Relaxed point defects in V9Hf7Si8 (P4mm)

Each is one defect in a periodic cell, named by the atoms that it adds and removes. Nearby atoms may have rearranged, and its site needn't be the most stable one. Unless it was free, the lattice is the bulk crystal's, which may come from another functional.

Cu in place of one Hf atom (CuHf13Si16V18), relaxed in r2SCAN:
48
Lattice="0 7.2339 -7.1128 7.2339 0 -7.1128 0 -7.2339 -7.1128" pbc="T T T"
Si 7.232 0 -19.506
Hf 3.617 0 -16.791
V 7.206 0 -16.806
Si 5.473 -1.757 -16.008
Si 5.473 1.757 -16.008
V 5.44 -3.628 -14.247
V 3.617 -1.797 -14.247
V 7.233 -1.789 -14.214
V 1.791 0 -14.21
V 5.443 0 -14.21
V 3.617 1.797 -14.247
V 7.233 1.789 -14.214
V 5.44 3.628 -14.247
Si 3.617 -3.61 -12.471
Si 3.617 0 -12.477
Si 3.617 3.61 -12.471
Hf 5.431 -5.434 -11.656
Hf 5.431 5.434 -11.656
Hf 1.8 -1.789 -11.642
Hf 5.434 -1.789 -11.642
Hf 1.8 1.789 -11.642
Hf 5.434 1.789 -11.642
Hf 0 -3.617 -9.663
Hf 3.617 -3.608 -9.66
Hf 0 3.617 -9.663
Hf 3.617 3.608 -9.66
Cu 3.617 0 -9.468
Si 1.761 -5.477 -8.895
Si 1.773 -1.711 -8.916
Si 5.46 -1.711 -8.916
Si 1.773 1.711 -8.916
Si 5.46 1.711 -8.916
Si 1.761 5.477 -8.895
V 0.001 -5.445 -7.101
V 1.794 -3.605 -7.134
V 3.617 -1.785 -7.14
V 1.793 0 -7.097
V 5.441 0 -7.097
V 3.617 1.785 -7.14
V 1.794 3.605 -7.134
V 0.001 5.445 -7.101
Si 0 -3.617 -5.353
Si 3.617 0 -5.356
Si 0 3.617 -5.353
Si 0.002 0 -5.281
Hf 1.803 -1.8 -4.543
Hf 1.803 1.8 -4.543
V 0.028 0 -2.581

Cu in place of one V atom (CuHf14Si16V17), relaxed in r2SCAN:
48
Lattice="0 7.2339 -7.1128 7.2339 0 -7.1128 0 -7.2339 -7.1128" pbc="T T T"
Hf 3.619 -0.002 -16.781
Si 5.497 -1.755 -16.01
Si 5.477 1.758 -16.01
V 5.486 -3.614 -14.249
V 3.655 -1.748 -14.245
V 1.794 0.044 -14.201
V 5.448 0.005 -14.207
V 3.61 1.808 -14.241
V 7.211 1.759 -14.208
V 5.399 3.62 -14.245
V 7.21 5.481 -14.209
Si 3.638 -3.614 -12.53
Si 3.622 0.017 -12.452
Si 3.614 3.62 -12.456
Si 0.006 0.012 -12.391
Hf 1.809 -1.798 -11.684
Hf 5.433 -5.428 -11.644
Hf 5.434 -1.8 -11.644
Hf 1.802 1.807 -11.61
Hf 5.445 1.81 -11.643
Hf 5.445 5.43 -11.643
Hf 0.012 -3.615 -9.705
Hf 3.617 -3.614 -9.685
V 0.008 0 -9.683
Hf 3.619 0.008 -9.669
Hf 0.008 3.62 -9.626
Hf 3.622 3.62 -9.616
Si 1.757 -5.471 -8.914
Si 1.757 -1.757 -8.915
Si 5.477 -1.752 -8.898
Si 5.496 1.761 -8.897
Si 1.75 1.742 -8.842
Si 1.751 5.499 -8.842
V 0.013 -5.428 -7.092
V 1.796 -3.615 -7.128
V 0.013 -1.8 -7.092
V 3.609 -1.803 -7.129
V 1.793 -0.038 -7.088
V 5.448 0 -7.093
V 3.654 1.754 -7.132
Cu 1.821 3.62 -7.12
Si 0 3.62 -5.404
Si 0.009 -3.614 -5.325
Si 0.006 -0.006 -5.278
Si 3.622 -0.011 -5.339
Hf 1.809 1.804 -4.571
Hf 1.802 -1.801 -4.496
V 0.007 0.007 -2.57

Cu in place of one Si atom (CuHf14Si15V18), relaxed in r2SCAN:
48
Lattice="0 7.2339 -7.1128 7.2339 0 -7.1128 0 -7.2339 -7.1128" pbc="T T T"
Hf 3.617 0 -16.775
V 7.228 0 -16.788
Si 5.483 -1.755 -16.014
Si 5.483 1.755 -16.014
V 3.617 -1.808 -14.27
V 3.617 1.808 -14.27
V 5.442 -3.616 -14.243
V 7.223 -1.784 -14.209
V 1.8 0 -14.228
V 5.434 0 -14.228
V 7.223 1.784 -14.209
V 5.442 3.616 -14.243
Si 3.617 -3.612 -12.479
Si 3.617 3.612 -12.479
Si 0.014 0 -12.401
Cu 3.617 0 -12.433
Si 7.219 0 -12.401
Hf 5.435 -5.438 -11.647
Hf 1.815 -1.79 -11.64
Hf 5.419 -1.79 -11.64
Hf 1.815 1.79 -11.64
Hf 5.419 1.79 -11.64
Hf 5.435 5.438 -11.647
Hf 0 -3.617 -9.671
Hf 3.617 -3.62 -9.654
Hf 3.617 0 -9.658
Hf 0 3.617 -9.671
Hf 3.617 3.62 -9.654
Si 1.751 -5.479 -8.901
Si 1.749 -1.754 -8.892
Si 5.485 -1.754 -8.892
Si 1.749 1.754 -8.892
Si 5.485 1.754 -8.892
Si 1.751 5.479 -8.901
V 0.01 -5.449 -7.096
V 1.792 -3.618 -7.13
V 3.617 -1.796 -7.127
V 1.78 0 -7.091
V 5.454 0 -7.091
V 3.617 1.796 -7.127
V 1.792 3.618 -7.13
V 0.01 5.449 -7.096
Si 3.617 0 -5.351
Si 0 -3.617 -5.346
Si 0 3.617 -5.346
Hf 1.799 -1.796 -4.534
Hf 1.799 1.796 -4.534
V 0.006 0 -2.563
